Relaxed structures: P6/mmm MgB2(10-10) on R3m RbIO3(11-20)

8 cells of MgB2(10-10) on 3 of RbIO3(11-20), with [1-210] along [1-102]; the film is strained by +3.1% and −4.0% in the plane and −0.1% along its normal. The learned potential PET-MAD placed the film on the substrate, for up to three pairs of terminations. DFT then relaxed up to 6 Å on each side of the interface, with the rest of the substrate held and the rest of the film rigid, and the same atoms of each slab alone.

The interface (80 B, 18 I, 40 Mg, 54 O and 18 Rb atoms), relaxed in r2SCAN+rVV10:
210
Lattice="0.0132 6.3239 0 -13.4051 0 0 0 0 46.08" pbc="T T F"
O -11.13 1.741 6.833
O -6.661 1.741 6.833
O -2.193 1.741 6.833
I -11.078 0.272 7.892
I -6.609 0.272 7.892
I -2.141 0.272 7.892
Rb -13.37 3.224 8.041
Rb -8.902 3.224 8.041
Rb -4.433 3.224 8.041
O -9.267 6.238 7.957
O -4.798 6.238 7.957
O -0.33 6.238 7.957
O -11.31 1.084 9.512
O -6.841 1.084 9.512
O -2.373 1.084 9.512
O -11.241 4.351 9.682
O -6.773 4.351 9.682
O -2.305 4.351 9.682
O -9.286 2.99 11.114
O -4.817 2.99 11.114
O -0.349 2.99 11.114
I -11.108 3.216 11.115
I -6.64 3.216 11.115
I -2.171 3.216 11.115
Rb -8.954 6.262 11.126
Rb -4.486 6.262 11.126
Rb -0.017 6.262 11.126
O -11.255 4.411 12.499
O -6.787 4.411 12.499
O -2.319 4.411 12.499
O -11.262 1.249 12.898
O -6.794 1.249 12.898
O -2.325 1.249 12.898
I -11.115 0.079 14.277
I -6.647 0.079 14.277
I -2.178 0.079 14.277
Rb -8.929 3.163 14.277
Rb -4.461 3.163 14.277
Rb 0.007 3.163 14.277
O -9.299 6.191 14.277
O -4.831 6.191 14.277
O -0.363 6.191 14.277
O -11.262 1.249 15.657
O -6.794 1.249 15.657
O -2.325 1.249 15.657
O -11.255 4.411 16.055
O -6.787 4.411 16.055
O -2.319 4.411 16.055
Rb -8.936 0.001 17.435
Rb -4.468 0.001 17.435
Rb 0.001 0.001 17.435
O -9.306 3.029 17.435
O -4.838 3.029 17.435
O -0.369 3.029 17.435
I -11.108 3.241 17.435
I -6.64 3.241 17.435
I -2.172 3.241 17.435
O -11.255 4.411 18.814
O -6.787 4.411 18.814
O -2.319 4.411 18.814
O -11.262 1.249 19.213
O -6.794 1.249 19.213
O -2.325 1.249 19.213
Rb -9.075 3.159 20.494
Rb -4.481 3.243 20.542
O -9.226 6.155 20.534
I -11.058 0.077 20.631
Rb -13.245 3.189 20.589
I -6.678 0.217 20.7
I -2.17 0.219 20.691
O -0.377 6.221 20.694
O -4.853 6.276 20.725
O -6.798 1.539 21.934
O -2.247 1.561 21.91
O -11.078 1.3 21.968
O -11.381 4.577 22.151
Rb -13.326 0.603 23.6
Rb -4.322 0.611 23.634
I -10.256 4.236 23.703
O -2.104 5.18 23.735
O -6.456 5.247 23.762
Rb -8.631 0.912 24.086
O -4.293 3.468 24.296
I -2.395 3.68 24.731
I -6.312 3.858 24.918
O -13.245 3.169 25.179
O -6.065 1.204 25.647
O -2.386 1.216 25.57
O -8.28 4.385 25.631
O -11.66 0.658 25.798
B -12.756 3.109 26.315
B -11.992 6.112 26.595
B -2.316 1.103 26.844
B -5.757 1.103 26.876
B -8.747 4.294 26.901
B -2.333 4.232 27.029
B -5.701 4.279 27.098
B -8.923 1.133 27.318
B -8.899 2.681 27.758
B -5.641 5.802 27.844
B -2.289 5.795 27.78
B -8.936 5.909 27.776
B -2.292 2.746 27.855
B -5.646 2.786 27.883
B -12.322 3.403 27.858
B -12.296 5.21 27.906
Mg -0.573 1.112 28.61
Mg -10.802 1.157 28.588
Mg -3.982 1.117 28.653
Mg -10.416 4.282 28.712
Mg -3.962 4.282 28.711
Mg -7.226 1.121 28.794
Mg -7.302 4.291 28.803
Mg -0.747 4.288 28.797
B -12.331 2.788 29.53
B -2.286 5.875 29.543
B -8.96 2.664 29.602
B -5.605 2.7 29.596
B -2.29 2.662 29.57
B -12.309 5.795 29.57
B -8.961 5.905 29.603
B -5.598 5.858 29.58
B -12.338 1.12 30.39
B -8.976 1.125 30.48
B -5.597 1.125 30.513
B -2.285 1.115 30.475
B -12.315 4.284 30.523
B -8.956 4.285 30.49
B -5.616 4.294 30.527
B -2.29 4.288 30.528
Mg -10.66 2.696 31.348
Mg -7.303 2.698 31.388
Mg -3.942 2.697 31.378
Mg -0.582 2.689 31.356
Mg -10.648 5.874 31.355
Mg -7.296 5.87 31.387
Mg -3.936 5.868 31.374
Mg -0.579 5.872 31.357
B -12.328 1.119 32.253
B -8.976 1.119 32.253
B -5.625 1.119 32.253
B -2.274 1.119 32.253
B -12.321 4.281 32.253
B -8.97 4.281 32.253
B -5.619 4.281 32.253
B -2.267 4.281 32.253
B -12.326 2.701 33.143
B -8.975 2.701 33.143
B -5.623 2.701 33.143
B -2.272 2.701 33.143
B -12.319 5.863 33.143
B -8.968 5.863 33.143
B -5.617 5.863 33.143
B -2.265 5.863 33.143
Mg -10.652 1.121 34.024
Mg -7.301 1.121 34.024
Mg -3.95 1.121 34.024
Mg -0.598 1.121 34.024
Mg -10.646 4.283 34.024
Mg -7.294 4.283 34.024
Mg -3.943 4.283 34.024
Mg -0.592 4.283 34.024
B -12.326 2.701 34.904
B -8.975 2.701 34.904
B -5.623 2.701 34.904
B -2.272 2.701 34.904
B -12.319 5.863 34.904
B -8.968 5.863 34.904
B -5.617 5.863 34.904
B -2.265 5.863 34.904
B -12.329 1.121 35.772
B -8.977 1.121 35.772
B -5.626 1.121 35.772
B -2.275 1.121 35.772
B -12.322 4.283 35.772
B -8.971 4.283 35.772
B -5.619 4.283 35.772
B -2.268 4.283 35.772
Mg -10.649 2.704 36.629
Mg -7.298 2.704 36.629
Mg -3.947 2.704 36.629
Mg -0.596 2.704 36.629
Mg -10.643 5.865 36.629
Mg -7.291 5.865 36.629
Mg -3.94 5.865 36.629
Mg -0.589 5.865 36.629
B -12.329 1.121 37.564
B -8.978 1.121 37.564
B -5.627 1.121 37.564
B -2.275 1.121 37.564
B -12.322 4.283 37.564
B -8.971 4.283 37.564
B -5.62 4.283 37.564
B -2.269 4.283 37.564
B -12.325 2.703 38.349
B -8.974 2.703 38.349
B -5.623 2.703 38.349
B -2.272 2.703 38.349
B -12.319 5.865 38.349
B -8.967 5.865 38.349
B -5.616 5.865 38.349
B -2.265 5.865 38.349
Mg -10.653 1.123 39.28
Mg -7.302 1.123 39.28
Mg -3.951 1.123 39.28
Mg -0.599 1.123 39.28
Mg -10.647 4.285 39.28
Mg -7.295 4.285 39.28
Mg -3.944 4.285 39.28
Mg -0.593 4.285 39.28

The strained slab of P6/mmm MgB2(10-10) alone (80 B and 40 Mg atoms), relaxed in r2SCAN+rVV10:
120
Lattice="0.0132 6.3239 0 -13.4051 0 0 0 0 25.6" pbc="T T F"
B -11.101 3.374 6.145
B -11.085 1.817 6.305
B -10.444 0.371 6.505
B -10.669 5.072 6.49
B -12.152 4.348 6.844
B -5.766 1.114 6.899
B -2.216 1.133 6.893
B -5.751 4.278 6.888
B -2.21 4.293 6.877
B -5.776 2.697 7.316
B -2.202 2.713 7.321
B -5.773 5.858 7.319
B -2.193 5.874 7.32
B -12.105 2.748 7.377
B -11.87 5.731 7.605
B -9.488 5.825 7.555
Mg -7.656 1.148 8.167
Mg -0.386 1.13 8.245
Mg -7.563 4.219 8.264
Mg -3.983 1.121 8.358
Mg -3.974 4.287 8.363
Mg -0.495 4.313 8.379
Mg -10.609 1.242 8.569
Mg -10.49 4.054 8.559
B -5.685 2.699 9.226
B -2.246 2.703 9.227
B -5.689 5.864 9.223
B -2.239 5.874 9.23
B -12.31 2.713 9.258
B -9.021 5.815 9.259
B -12.243 5.918 9.279
B -8.938 2.674 9.413
B -12.323 1.122 10.139
B -5.669 1.116 10.073
B -2.248 1.125 10.078
B -12.334 4.279 10.117
B -5.664 4.281 10.074
B -2.25 4.289 10.089
B -8.948 1.124 10.154
B -8.943 4.267 10.181
Mg -7.263 2.695 11.039
Mg -3.951 2.702 10.993
Mg -0.604 2.695 11.01
Mg -7.285 5.861 11.005
Mg -3.947 5.866 10.994
Mg -0.59 5.87 11.003
Mg -10.649 2.701 11.089
Mg -10.633 5.862 11.059
B -12.322 1.121 11.898
B -8.971 1.121 11.898
B -5.62 1.121 11.898
B -2.268 1.121 11.898
B -12.316 4.282 11.898
B -8.964 4.282 11.898
B -5.613 4.282 11.898
B -2.262 4.282 11.898
B -12.321 2.702 12.788
B -8.969 2.702 12.788
B -5.618 2.702 12.788
B -2.267 2.702 12.788
B -12.314 5.864 12.788
B -8.963 5.864 12.788
B -5.611 5.864 12.788
B -2.26 5.864 12.788
Mg -10.647 1.123 13.669
Mg -7.296 1.123 13.669
Mg -3.944 1.123 13.669
Mg -0.593 1.123 13.669
Mg -10.64 4.285 13.669
Mg -7.289 4.285 13.669
Mg -3.938 4.285 13.669
Mg -0.586 4.285 13.669
B -12.32 2.703 14.549
B -8.969 2.703 14.549
B -5.618 2.703 14.549
B -2.267 2.703 14.549
B -12.314 5.865 14.549
B -8.963 5.865 14.549
B -5.611 5.865 14.549
B -2.26 5.865 14.549
B -12.323 1.123 15.418
B -8.972 1.123 15.418
B -5.621 1.123 15.418
B -2.269 1.123 15.418
B -12.317 4.285 15.418
B -8.965 4.285 15.418
B -5.614 4.285 15.418
B -2.263 4.285 15.418
Mg -10.644 2.705 16.274
Mg -7.293 2.705 16.274
Mg -3.941 2.705 16.274
Mg -0.59 2.705 16.274
Mg -10.637 5.867 16.274
Mg -7.286 5.867 16.274
Mg -3.935 5.867 16.274
Mg -0.584 5.867 16.274
B -12.324 1.123 17.209
B -8.972 1.123 17.209
B -5.621 1.123 17.209
B -2.27 1.123 17.209
B -12.317 4.285 17.209
B -8.966 4.285 17.209
B -5.614 4.285 17.209
B -2.263 4.285 17.209
B -12.32 2.705 17.994
B -8.969 2.705 17.994
B -5.617 2.705 17.994
B -2.266 2.705 17.994
B -12.313 5.867 17.994
B -8.962 5.867 17.994
B -5.611 5.867 17.994
B -2.259 5.867 17.994
Mg -10.648 1.125 18.925
Mg -7.297 1.125 18.925
Mg -3.945 1.125 18.925
Mg -0.594 1.125 18.925
Mg -10.641 4.287 18.925
Mg -7.29 4.287 18.925
Mg -3.939 4.287 18.925
Mg -0.587 4.287 18.925
